Relaxed structures: Fm-3m Ca(111) on I41/amd HfSiO4(101)

7 cells of Ca(111) on 3 of HfSiO4(101), with [1-21] along [010]; the film is strained by −3.3% and −3.6% in the plane and +0.6% along its normal. The learned potential PET-MAD placed the film on the substrate, for up to three pairs of terminations. DFT then relaxed up to 6 Å on each side of the interface, with the rest of the substrate held and the rest of the film rigid, and the same atoms of each slab alone.

The strained slab of Fm-3m Ca(111) alone (Ca28), relaxed in r2SCAN+rVV10:
28
Lattice="-3.8999 5.2712 0 -8.737 -10.5424 0 0 0 23.04" pbc="T T F"
Ca -10.887 -6.316 6.741
Ca -8.254 -0.292 6.749
Ca -7.408 -7.818 6.758
Ca -7.833 -4.055 6.75
Ca -4.777 -1.796 6.752
Ca -1.722 0.464 6.756
Ca -5.203 1.968 6.751
Ca -8.286 -9.826 9.911
Ca -8.715 -6.059 9.905
Ca -5.659 -3.802 9.905
Ca -9.134 -2.294 9.915
Ca -2.606 -1.541 9.91
Ca -6.082 -0.037 9.907
Ca -3.029 2.223 9.908
Ca -9.589 -8.066 13.124
Ca -6.535 -5.807 13.124
Ca -10.012 -4.301 13.124
Ca -3.482 -3.548 13.124
Ca -6.959 -2.042 13.124
Ca -3.905 0.217 13.124
Ca -4.328 3.982 13.124
Ca -7.418 -7.811 16.299
Ca -10.895 -6.305 16.299
Ca -7.841 -4.046 16.299
Ca -4.788 -1.787 16.299
Ca -8.264 -0.281 16.299
Ca -1.734 0.472 16.299
Ca -5.211 1.978 16.299
